Relaxed structures from a DFT study of an O vacancy in a stack of amorphous HfO2 between TiN(111) electrodes with 5.2 more O per nm²

They can include metastable forms and reference structures, such as a clean host or a free molecule. Learned potentials proposed many of the starting structures, and made any amorphous part.

A periodic cell (Hf53N45O117Ti60, net moment 0.6 μB), relaxed in HSE06:
275
Lattice="10.79 0 0 0.415 10.782 0 -0.3295 0.1799 26.0816" pbc="T T T"
Ti 10.881 2.426 0.037
Ti 2.995 3.146 0
Ti 8.936 4.697 0.029
Ti 9.59 7.335 0.004
Ti 8.002 1.731 0.09
Ti 5.86 3.876 0.11
Ti 6.615 6.754 0.066
Ti 4.744 8.913 0.101
Ti 7.569 9.754 0.055
N 8.446 0.075 1.139
N 3.399 1.492 1.137
N 6.321 2.192 1.136
N 9.223 2.995 1.139
N 1.311 3.694 1.103
N 4.206 4.417 1.101
N 7.175 5.089 1.136
N 2.19 6.544 1.089
N 7.986 7.98 1.129
N 10.856 8.705 1.093
N 2.996 9.444 1.113
N 0.524 0.793 1.181
N 10.074 5.821 1.231
N 5.06 7.285 1.234
N 5.925 10.163 1.191
Ti 0.504 7.059 2.248
Ti 9.662 1.263 2.262
Ti 1.77 2.017 2.298
Ti 4.741 2.714 2.338
Ti 7.539 3.396 2.314
Ti 2.596 4.853 2.282
Ti 5.455 5.625 2.315
Ti 8.44 6.293 2.327
Ti 3.433 7.731 2.326
Ti 6.332 8.441 2.317
Ti 4.249 10.601 2.307
Ti 6.691 0.602 2.362
Ti 10.458 4.186 2.355
Ti 9.241 9.236 2.356
Ti 1.378 9.973 2.378
N 1.764 8.237 3.541
N 2.176 0.335 3.577
N 5.071 1.043 3.595
N 7.993 1.764 3.584
N 0.106 2.481 3.567
N 2.999 3.2 3.551
N 5.906 3.914 3.582
N 8.817 4.622 3.587
N 0.927 5.352 3.567
N 3.826 6.08 3.577
N 6.745 6.78 3.574
N 9.645 7.506 3.559
N 4.664 8.966 3.578
N 7.577 9.662 3.566
N 10.491 10.379 3.563
Ti 8.458 0.107 4.812
Ti 0.452 0.794 4.781
Ti 3.415 1.488 4.833
Ti 9.24 2.921 4.845
Ti 4.197 4.4 4.771
Ti 7.188 5.106 4.816
Ti 10.035 5.838 4.848
Ti 2.153 6.519 4.778
Ti 7.977 7.961 4.817
Ti 10.908 8.655 4.823
Ti 5.949 10.155 4.792
Ti 6.282 2.241 4.888
Ti 1.37 3.668 4.881
Ti 5.081 7.317 4.855
Ti 3.006 9.449 4.88
N 2.576 4.866 5.939
N 6.776 0.559 6.016
N 9.644 1.295 6.033
N 1.774 2.012 6.014
N 4.64 2.71 5.994
N 7.596 3.437 6.021
N 10.486 4.16 6.044
N 5.506 5.609 5.989
N 8.388 6.283 5.976
N 0.519 7.044 5.987
N 3.428 7.734 6.004
N 6.336 8.478 6.019
N 9.243 9.199 5.981
N 1.291 9.906 6.003
N 4.296 10.63 6.049
Ti 9.606 7.486 7.021
Ti 2.139 0.327 7.113
Ti 7.969 1.827 7.136
Ti 3.103 3.3 7.137
Ti 5.863 3.922 7.108
Ti 0.982 5.422 7.08
Ti 3.786 5.987 7.062
Ti 1.819 8.221 7.095
Ti 7.539 9.635 7.058
Ti 10.481 10.418 7.114
Ti 5.14 1.03 7.191
Ti 0.094 2.409 7.197
Ti 8.807 4.683 7.227
Ti 6.808 6.781 7.172
Ti 4.682 8.966 7.18
O 6.325 2.374 8.339
O 1.375 3.693 8.258
O 5.05 7.26 8.28
O 3.398 1.529 8.356
O 7.108 5.013 8.413
O 10.074 5.954 8.391
O 10.947 8.694 8.43
O 2.838 9.458 8.385
O 6.189 10.068 8.427
O 9.178 2.694 8.529
O 4.313 4.548 8.489
O 8.162 8.115 8.546
O 0.417 0.727 8.607
O 2.308 6.28 8.608
O 9.033 10.639 9.674
Hf 4.129 6.449 9.844
Hf 9.949 7.503 9.834
Hf 1.409 9.964 9.808
Hf 6.675 3.784 10.048
Hf 1.301 4.57 10.031
Hf 7.334 9.515 10.131
Hf 3.558 1.373 10.258
Hf 9.445 1.62 10.315
O 10.775 3.253 10.665
O 5.025 2.631 10.815
O 0.277 6.145 10.835
O 5.563 10.841 10.835
O 7.553 2.116 10.852
O 3.166 7.841 10.922
O 5.85 8.086 10.922
O 3.056 10.5 10.864
O 0.531 8.624 11.017
O 2.446 2.917 11.081
O 8.02 5.071 11.154
O 8.599 8.102 11.183
O 2.735 5.421 11.302
O 0.221 0.612 11.434
Hf 4.475 9.218 11.892
Hf 4.113 4.024 12.115
Hf 1.54 7.143 12.134
O 7.729 10.313 12.084
Hf 6.168 1.293 12.199
Hf 6.451 6 12.175
O 9.407 2.46 12.564
Hf 0.818 2.764 12.594
Hf 8.974 4.476 12.93
O 0.212 4.594 13.018
O 2.493 8.948 12.986
Hf 8.775 8.843 13.11
O 2.287 1.179 13.197
Hf 1.25 10.567 13.326
O 4.793 2.492 13.436
O 5.067 5.253 13.431
O 10.596 7.719 13.399
O 5.248 10.624 13.37
O 7.403 7.371 13.526
O 4.824 7.977 13.525
O 10.018 10.423 13.713
O 2.592 3.804 13.779
O 2.055 6.607 14.144
O 6.935 1.449 14.16
O 0.263 1.678 14.365
Hf 9.061 1.488 14.46
Hf 6.266 3.714 14.452
O 8.413 3.458 14.667
Hf 3.173 2.085 14.806
O 9.281 5.725 14.794
Hf 3.265 8.25 14.83
O 7.762 9.548 14.917
Hf 6.105 10.807 15.132
Hf 6.207 7.391 15.157
O 1.999 9.906 15.191
Hf 0.096 6.764 15.264
Hf 2.88 5.031 15.505
O 6.63 5.469 15.636
O 4.562 3.837 15.681
O 4.254 6.66 15.683
O 5.109 9.097 15.809
O 4.239 0.999 16.115
O 10.249 8.549 16.099
O 0.992 5.145 16.252
O 8.82 0.996 16.44
O 2.306 2.831 16.424
Hf 8.518 4.664 16.417
O 1.866 7.526 16.489
O 6.966 3.194 16.704
Hf 8.698 9.713 16.837
O 7.231 8.08 16.957
Hf 1.221 9.414 16.995
O 9.892 3.359 17.278
O 6.879 10.77 17.275
O 9.758 6.097 17.404
Hf 5.446 4.704 17.532
O 3.375 5.149 17.554
O 1.554 0.464 17.666
O 3.372 9.046 17.742
O 10.418 10.312 17.921
Hf 10.503 1.532 18.047
O 7.347 5.354 17.955
Hf 5.434 9.195 17.973
Hf 3.136 1.864 18.135
Hf 0.384 4.729 18.246
Hf 3.008 7.032 18.23
Hf 7.089 1.844 18.251
O 5.128 2.788 18.291
O 5.094 7.105 18.285
Hf 8.253 7.043 18.571
O 8.58 9.109 18.827
O 1.045 2.822 18.996
O 1.198 8.668 18.972
O 4.538 10.841 18.996
O 8.952 1.651 19.302
O 1.584 5.974 19.369
Hf 2.635 10.143 19.554
O 5.097 5.027 19.744
O 7.206 3.38 19.764
O 6.211 1.113 19.92
O 9.839 4.66 19.87
O 5.922 8.854 19.946
Hf 10.276 9.394 19.936
O 3.364 2.734 20.009
O 0.457 0.333 20.081
O 3.405 7.804 20.159
O 7.465 6.604 20.315
Hf 5.296 3.073 20.462
Hf 5.358 6.844 20.554
Hf 1.737 1.914 20.895
Hf 8.856 3.141 20.865
Hf 5.532 10.605 21.012
Hf 9.453 6.334 21.167
O 0.074 7.835 21.204
Hf 1.923 6.767 21.27
O 3.199 10.819 21.493
O -0.106 2.615 21.877
O 4.912 1.615 22.031
O 3.646 6.004 21.989
O 10.068 10.175 22.011
O 8.473 4.721 22.175
O 0.571 5.514 22.193
O 7.297 10.248 22.218
O 7.769 2.092 22.381
O 5.609 4.059 22.426
O 2.474 3.331 22.451
O 6.202 6.838 22.478
O 5.023 9.181 22.528
O 8.835 7.636 22.638
O 1.887 8.357 22.582
Hf 8.47 0.414 23.235
Hf 7.025 8.528 23.205
Hf 10.696 8.563 23.254
Hf 0.671 3.795 23.365
Hf 3.753 4.618 23.408
Hf 3.285 9.545 23.398
Hf 7.062 5.283 23.456
Hf 5.972 2.261 23.551
O 8.909 9.456 24.495
O 1.027 9.947 24.553
O 6.599 0.718 24.69
O 4.373 2.945 24.699
O 2.184 4.984 24.669
O 5.155 5.626 24.74
O 9.3 1.391 24.842
O 1.318 2.314 24.807
O 7.129 3.634 24.756
O 10.137 4.314 24.835
O 7.938 6.465 24.847
O 0.139 7.284 24.831
O 3.238 8.061 24.842
O 3.9 10.79 24.872
O 6.108 8.645 24.963
Ti 1.707 0.514 25.999
Ti 10.306 10.542 26.04
Ti 4.726 1.2 26.072
Ti 0.491 5.6 26.079
Ti 3.57 6.404 26.052
Ti 1.456 8.452 26.07

A periodic cell (Hf53N45O117Ti60, net moment 0.7 μB), relaxed in HSE06:
275
Lattice="10.79 0 0 0.415 10.782 0 -0.3295 0.1799 26.0816" pbc="T T T"
Ti 10.881 2.427 0.032
Ti 8.936 4.699 0.025
Ti 9.591 7.336 -0.002
Ti 8.002 1.731 0.085
Ti 5.86 3.877 0.106
Ti 6.612 6.754 0.061
Ti 4.745 8.912 0.095
Ti 7.569 9.757 0.05
N 8.446 0.075 1.135
N 3.399 1.493 1.132
N 6.322 2.193 1.133
N 9.223 2.996 1.133
N 1.311 3.696 1.097
N 4.206 4.417 1.095
N 7.175 5.09 1.131
N 2.192 6.544 1.083
N 7.985 7.981 1.124
N 10.857 8.706 1.088
N 2.996 9.445 1.108
N 0.525 0.794 1.176
N 10.073 5.822 1.227
N 5.06 7.286 1.231
N 5.924 10.163 1.187
Ti 0.505 7.06 2.242
Ti 9.661 1.264 2.257
Ti 1.769 2.019 2.293
Ti 4.741 2.717 2.334
Ti 7.54 3.398 2.309
Ti 2.595 4.854 2.276
Ti 5.456 5.626 2.311
Ti 8.44 6.294 2.324
Ti 3.432 7.734 2.322
Ti 6.33 8.44 2.313
Ti 4.249 10.605 2.302
Ti 6.69 0.604 2.359
Ti 10.459 4.186 2.351
Ti 9.24 9.237 2.353
Ti 1.377 9.974 2.374
N 2.999 3.2 3.547
N 1.764 8.238 3.536
N 2.176 0.337 3.571
N 5.07 1.044 3.591
N 7.993 1.766 3.578
N 0.107 2.482 3.562
N 5.906 3.916 3.577
N 8.817 4.623 3.582
N 0.927 5.352 3.562
N 3.827 6.081 3.573
N 6.745 6.781 3.57
N 9.645 7.507 3.554
N 4.664 8.966 3.575
N 7.576 9.664 3.559
N 10.492 10.379 3.558
Ti 8.461 0.108 4.806
Ti 0.454 0.794 4.777
Ti 3.417 1.487 4.825
Ti 9.238 2.923 4.839
Ti 4.194 4.402 4.767
Ti 7.186 5.104 4.814
Ti 10.034 5.842 4.844
Ti 2.153 6.519 4.774
Ti 7.975 7.967 4.812
Ti 10.907 8.654 4.816
Ti 5.948 10.153 4.788
Ti 6.283 2.244 4.882
Ti 1.37 3.669 4.877
Ti 5.083 7.317 4.853
Ti 3.004 9.452 4.877
N 2.575 4.868 5.935
N 6.776 0.561 6.01
N 9.644 1.297 6.029
N 1.773 2.012 6.01
N 4.64 2.712 5.991
N 7.595 3.437 6.013
N 10.488 4.164 6.037
N 5.506 5.61 5.984
N 8.387 6.284 5.978
N 0.522 7.045 5.983
N 3.427 7.733 6.001
N 6.335 8.479 6.014
N 9.242 9.2 5.975
N 1.288 9.909 5.998
N 4.298 10.631 6.044
Ti 9.611 7.488 7.017
Ti 2.145 0.327 7.107
Ti 7.964 1.829 7.13
Ti 3.101 3.301 7.132
Ti 5.868 3.924 7.102
Ti 0.982 5.422 7.076
Ti 3.788 5.983 7.059
Ti 1.817 8.229 7.089
Ti 7.539 9.638 7.054
Ti 10.477 10.417 7.107
Ti 5.139 1.03 7.191
Ti 0.089 2.416 7.196
Ti 8.806 4.671 7.223
Ti 6.807 6.789 7.17
Ti 4.682 8.966 7.173
O 6.325 2.372 8.335
O 1.374 3.693 8.253
O 5.049 7.26 8.276
O 3.397 1.531 8.353
O 7.108 5.011 8.408
O 10.076 5.957 8.386
O 10.945 8.695 8.425
O 2.832 9.461 8.381
O 6.192 10.07 8.424
O 9.174 2.696 8.526
O 4.313 4.546 8.482
O 8.163 8.117 8.543
O 0.407 0.729 8.604
O 2.309 6.276 8.607
O 9.043 10.629 9.697
Hf 4.129 6.449 9.842
Hf 9.948 7.504 9.832
Hf 1.402 9.968 9.805
Hf 6.676 3.782 10.044
Hf 1.302 4.572 10.027
Hf 7.336 9.514 10.13
Hf 3.556 1.372 10.255
Hf 9.447 1.619 10.312
O 10.776 3.255 10.661
O 7.552 2.114 10.849
O 5.025 2.63 10.81
O 0.277 6.145 10.832
O 5.561 10.841 10.833
O 3.168 7.84 10.92
O 5.849 8.085 10.918
O 3.054 10.498 10.859
O 0.531 8.623 11.014
O 2.447 2.918 11.077
O 8.021 5.066 11.149
O 8.596 8.096 11.182
O 2.736 5.42 11.299
O 0.224 0.614 11.432
Hf 4.474 9.218 11.889
Hf 4.115 4.025 12.111
Hf 1.539 7.143 12.131
O 7.722 10.308 12.086
Hf 6.167 1.292 12.195
Hf 6.453 6 12.169
O 9.408 2.458 12.559
Hf 0.819 2.763 12.59
Hf 8.976 4.474 12.925
O 0.213 4.594 13.015
O 2.493 8.948 12.982
Hf 8.774 8.841 13.107
O 2.288 1.179 13.193
Hf 1.25 10.568 13.324
O 4.794 2.492 13.432
O 5.069 5.253 13.426
O 10.597 7.718 13.396
O 5.243 10.626 13.369
O 7.403 7.368 13.523
O 4.825 7.979 13.523
O 10.017 10.422 13.709
O 2.592 3.803 13.775
O 2.056 6.606 14.14
O 6.936 1.448 14.156
O 0.263 1.676 14.36
Hf 6.267 3.714 14.447
Hf 9.061 1.487 14.456
O 8.414 3.457 14.663
Hf 3.175 2.084 14.801
O 9.282 5.725 14.791
Hf 3.265 8.25 14.827
O 7.759 9.545 14.914
Hf 6.104 10.806 15.129
Hf 6.207 7.392 15.153
O 1.998 9.905 15.188
Hf 0.096 6.763 15.26
Hf 2.88 5.03 15.501
O 6.631 5.469 15.633
O 4.563 3.837 15.676
O 4.254 6.66 15.679
O 5.109 9.097 15.807
O 4.239 0.999 16.114
O 10.249 8.548 16.095
O 0.992 5.144 16.249
O 8.821 0.995 16.437
O 2.308 2.831 16.418
Hf 8.518 4.663 16.413
O 1.866 7.525 16.486
O 6.967 3.194 16.699
Hf 8.698 9.713 16.834
O 7.23 8.08 16.956
Hf 1.22 9.414 16.991
O 9.892 3.359 17.274
O 6.88 10.77 17.272
O 9.758 6.096 17.401
Hf 5.446 4.704 17.527
O 3.376 5.148 17.551
O 1.554 0.464 17.663
O 3.372 9.045 17.739
O 10.418 10.311 17.919
Hf 10.503 1.532 18.042
O 7.347 5.354 17.951
Hf 5.434 9.195 17.969
Hf 3.136 1.864 18.13
Hf 7.089 1.844 18.247
Hf 0.384 4.729 18.242
Hf 3.008 7.031 18.226
O 5.128 2.788 18.287
O 5.094 7.105 18.282
Hf 8.253 7.042 18.568
O 8.58 9.108 18.824
O 1.045 2.822 18.991
O 1.198 8.667 18.969
O 4.538 10.841 18.992
O 8.951 1.651 19.298
O 1.584 5.974 19.365
Hf 2.635 10.142 19.55
O 5.096 5.027 19.74
O 7.205 3.381 19.76
O 6.21 1.114 19.917
O 9.839 4.659 19.866
O 5.922 8.855 19.943
Hf 10.276 9.394 19.932
O 3.364 2.733 20.004
O 0.458 0.333 20.078
O 3.405 7.804 20.155
O 7.464 6.604 20.311
Hf 5.295 3.073 20.458
Hf 5.357 6.844 20.55
Hf 1.737 1.913 20.89
Hf 8.855 3.14 20.861
Hf 5.531 10.606 21.009
Hf 9.453 6.334 21.163
O 0.073 7.835 21.201
Hf 1.923 6.768 21.266
O 3.199 10.819 21.489
O -0.106 2.615 21.872
O 4.912 1.616 22.027
O 3.645 6.004 21.984
O 10.067 10.175 22.007
O 8.473 4.721 22.171
O 0.571 5.514 22.188
O 7.297 10.248 22.214
O 7.769 2.093 22.376
O 2.473 3.331 22.446
O 5.609 4.06 22.422
O 6.2 6.838 22.474
O 5.023 9.182 22.524
O 8.834 7.635 22.634
O 1.887 8.358 22.578
Hf 8.469 0.414 23.23
Hf 7.025 8.528 23.201
Hf 10.696 8.564 23.249
Hf 0.671 3.795 23.359
Hf 3.752 4.618 23.404
Hf 3.285 9.546 23.394
Hf 5.972 2.262 23.546
Hf 7.063 5.284 23.452
O 8.91 9.457 24.49
O 1.028 9.948 24.548
O 6.598 0.718 24.685
O 4.373 2.946 24.694
O 2.184 4.984 24.664
O 5.153 5.628 24.737
O 9.299 1.392 24.837
O 1.318 2.315 24.803
O 7.128 3.635 24.751
O 10.137 4.316 24.831
O 7.936 6.466 24.844
O 0.14 7.285 24.826
O 3.239 8.061 24.838
O 3.901 10.79 24.868
O 6.109 8.646 24.959
Ti 1.708 0.513 25.995
Ti 10.307 10.544 26.034
Ti 4.728 1.201 26.067
Ti 2.663 3.325 26.077
Ti 0.491 5.601 26.074
Ti 3.574 6.406 26.052
Ti 1.458 8.452 26.064

A periodic cell (Hf53N45O117Ti60, net moment 3.6 μB), relaxed in HSE06:
275
Lattice="10.79 0 0 0.415 10.782 0 -0.3295 0.1799 26.0816" pbc="T T T"
Ti 4.98 0.994 0.01
Ti 10.799 2.394 0.039
Ti 2.936 3.137 0.011
Ti 8.877 4.676 0.041
Ti 0.747 5.396 0.016
Ti 9.537 7.332 0.024
Ti 1.699 8.252 0.026
Ti 10.539 10.369 0.005
Ti 7.928 1.726 0.105
Ti 5.804 3.869 0.124
Ti 6.537 6.748 0.073
Ti 4.682 8.885 0.106
Ti 7.477 9.742 0.08
N 3.324 1.478 1.145
N 1.245 3.678 1.115
N 4.13 4.408 1.109
N 7.11 5.074 1.142
N 2.119 6.527 1.098
N 7.913 7.973 1.137
N 10.782 8.686 1.11
N 2.924 9.431 1.112
N 8.374 0.059 1.163
N 0.45 0.781 1.203
N 6.247 2.179 1.155
N 9.154 2.978 1.157
N 9.995 5.815 1.249
N 5.833 10.147 1.212
N 4.988 7.268 1.261
Ti 9.582 1.257 2.291
Ti 1.685 1.995 2.311
Ti 4.654 2.706 2.331
Ti 7.47 3.39 2.341
Ti 10.381 4.169 2.349
Ti 2.535 4.856 2.319
Ti 5.388 5.595 2.313
Ti 8.345 6.277 2.338
Ti 0.431 7.041 2.275
Ti 6.249 8.437 2.342
Ti 4.174 10.597 2.318
Ti 6.632 0.57 2.358
Ti 3.356 7.712 2.35
Ti 9.188 9.206 2.369
Ti 1.279 9.945 2.378
N 2.094 0.316 3.585
N 4.999 1.023 3.594
N 7.907 1.74 3.595
N 10.8 2.457 3.588
N 2.912 3.177 3.562
N 5.821 3.897 3.596
N 8.725 4.602 3.596
N 0.84 5.335 3.576
N 3.741 6.053 3.588
N 6.655 6.767 3.581
N 9.559 7.497 3.575
N 1.672 8.223 3.563
N 4.577 8.934 3.593
N 7.487 9.643 3.589
N 10.394 10.37 3.593
Ti 8.324 0.08 4.839
Ti 0.387 0.737 4.823
Ti 3.341 1.474 4.823
Ti 4.103 4.372 4.78
Ti 7.058 5.132 4.841
Ti 9.935 5.811 4.821
Ti 2.064 6.529 4.837
Ti 4.964 7.227 4.849
Ti 7.892 7.933 4.843
Ti 6.215 2.207 4.883
Ti 9.141 2.901 4.883
Ti 1.258 3.653 4.873
Ti 10.825 8.686 4.86
Ti 2.934 9.432 4.85
Ti 5.806 10.134 4.854
N 6.681 0.553 6.006
N 1.679 1.987 6.03
N 4.57 2.679 6.008
N 7.484 3.413 6.046
N 10.361 4.145 6.016
N 2.487 4.858 5.953
N 5.401 5.574 6.042
N 8.3 6.257 5.955
N 0.376 7.031 6.004
N 3.334 7.7 6.035
N 6.216 8.429 6.044
N 9.151 9.173 5.975
N 4.197 10.621 5.997
N 9.557 1.265 6.074
N 1.226 9.884 6.056
Ti 0.836 5.372 7.044
Ti 9.44 7.473 7.041
Ti 2.149 0.258 7.051
Ti 2.962 3.258 7.115
Ti 5.832 3.872 7.098
Ti 1.68 8.175 7.13
Ti 7.495 9.666 7.091
Ti 5.048 0.964 7.169
Ti 7.878 1.693 7.244
Ti 10.762 2.484 7.195
Ti 8.718 4.688 7.201
Ti 3.68 5.946 7.153
Ti 6.742 6.75 7.184
Ti 4.496 8.987 7.178
Ti 10.25 10.405 7.236
O 1.267 3.671 8.244
O 3.298 1.516 8.346
O 4.949 7.221 8.264
O 6.219 2.38 8.398
O 6.981 5.004 8.436
O 9.938 5.924 8.366
O 1.999 6.432 8.429
O 2.773 9.461 8.408
O 5.914 9.984 8.369
O 7.968 8.017 8.487
O 10.82 8.707 8.484
O 9.108 2.884 8.6
O 8.533 10.648 8.633
O 0.138 0.752 8.828
O 3.81 4.752 9.014
Hf 10.06 7.354 9.842
Hf 1.798 4.715 9.858
Hf 1.461 9.995 9.873
Hf 6.969 3.672 10.026
Hf 4.432 6.568 10.043
Hf 7.297 9.473 9.95
Hf 3.758 1.417 10.208
Hf 9.863 1.944 10.344
O 0.351 3.406 10.707
O 7.857 1.998 10.837
O 5.29 2.614 10.829
O 0.559 6.117 10.761
O 5.848 8.105 10.815
O 3.167 10.609 10.849
O 5.702 10.838 10.799
O 3.233 7.936 10.893
O 0.594 8.622 11.023
O 2.737 2.968 11.106
O 8.336 5.046 11.121
O 8.659 8.069 11.068
O 0.336 0.624 11.443
O 2.992 5.551 11.446
Hf 4.543 9.299 11.884
O 7.949 10.302 11.857
Hf 6.392 1.262 12.142
Hf 4.376 4.059 12.077
Hf 6.756 5.96 12.114
Hf 1.662 7.164 12.139
O 9.682 2.603 12.537
Hf 1.108 2.966 12.655
Hf 9.2 4.55 12.987
Hf 8.923 8.874 13.013
O 2.605 9.03 12.98
O 0.419 4.769 13.134
O 2.486 1.26 13.236
O 5.468 10.649 13.308
Hf 1.414 10.688 13.349
O 5.011 2.544 13.424
O 5.342 5.301 13.4
O 10.662 7.694 13.355
O 7.533 7.416 13.456
O 4.912 8.049 13.494
O 10.165 10.469 13.667
O 2.778 3.881 13.772
O 7.142 1.431 14.097
O 2.167 6.679 14.161
O 0.435 1.768 14.339
Hf 9.241 1.528 14.441
Hf 6.439 3.753 14.439
O 8.57 3.484 14.671
Hf 3.4 2.168 14.833
O 9.368 5.772 14.842
Hf 3.383 8.301 14.828
O 7.915 9.551 14.856
Hf 6.317 7.397 15.088
Hf 6.279 10.819 15.094
Hf 0.217 6.777 15.238
O 2.099 9.934 15.203
Hf 2.981 5.09 15.52
O 6.761 5.492 15.637
O 4.381 6.685 15.632
O 4.691 3.887 15.653
O 5.243 9.124 15.774
O 4.417 1.006 16.077
O 10.375 8.553 16.084
O 1.085 5.164 16.263
O 9.03 0.978 16.376
O 2.459 2.863 16.424
Hf 8.62 4.681 16.447
O 1.98 7.533 16.498
O 7.069 3.191 16.694
Hf 8.816 9.71 16.811
O 7.335 8.092 16.915
Hf 1.319 9.422 16.997
O 7.022 10.795 17.248
O 9.986 3.367 17.285
Hf 5.536 4.727 17.532
O 3.485 5.195 17.545
O 9.834 6.102 17.45
O 1.634 0.481 17.674
O 3.466 9.062 17.732
Hf 5.527 9.217 17.945
O 10.506 10.302 17.935
Hf 10.574 1.53 18.05
O 7.425 5.354 17.974
Hf 3.199 1.888 18.171
Hf 7.136 1.862 18.275
O 5.191 2.821 18.295
Hf 0.449 4.743 18.275
Hf 3.088 7.059 18.258
O 5.179 7.136 18.279
Hf 8.311 7.063 18.576
O 8.659 9.117 18.811
O 1.125 2.825 18.997
O 1.288 8.668 18.98
O 4.605 10.869 18.975
O 9.003 1.66 19.288
O 1.668 5.976 19.382
Hf 2.712 10.156 19.559
O 7.255 3.394 19.778
O 5.155 5.061 19.762
O 6.262 1.125 19.927
O 9.902 4.644 19.891
O 5.997 8.883 19.917
Hf 10.345 9.398 19.94
O 3.42 2.76 20.032
O 0.521 0.335 20.09
O 3.474 7.827 20.18
O 7.516 6.629 20.318
Hf 5.347 3.101 20.484
Hf 5.425 6.881 20.566
Hf 1.788 1.921 20.918
Hf 8.901 3.133 20.887
Hf 5.585 10.609 21.016
Hf 9.489 6.331 21.176
O 0.102 7.835 21.205
Hf 1.956 6.786 21.282
O 3.269 10.814 21.493
O -0.076 2.607 21.882
O 4.946 1.617 22.025
O 3.653 6.02 22.024
O 10.082 10.173 22.011
O 8.499 4.715 22.181
O 0.602 5.528 22.2
O 7.311 10.232 22.235
O 7.777 2.088 22.392
O 5.607 4.06 22.443
O 2.473 3.318 22.468
O 6.244 6.823 22.485
O 5.073 9.129 22.486
O 8.867 7.62 22.649
O 1.891 8.406 22.582
Hf 8.471 0.399 23.233
Hf 7.065 8.512 23.255
Hf 10.703 8.558 23.272
Hf 0.667 3.803 23.392
Hf 3.744 4.621 23.43
Hf 3.368 9.49 23.389
Hf 7.076 5.263 23.459
Hf 5.964 2.256 23.578
O 8.825 9.441 24.489
O 0.894 9.93 24.625
O 6.522 0.697 24.716
O 4.345 2.928 24.704
O 2.142 4.963 24.667
O 1.262 2.3 24.818
O 7.101 3.627 24.773
O 10.083 4.301 24.833
O 5.115 5.622 24.752
O 0.094 7.268 24.844
O 3.179 8.037 24.848
O 9.232 1.382 24.859
O 7.885 6.478 24.855
O 3.839 10.774 24.859
O 6.026 8.63 24.958
Ti 1.644 0.521 26.001
Ti 3.512 6.391 26.071
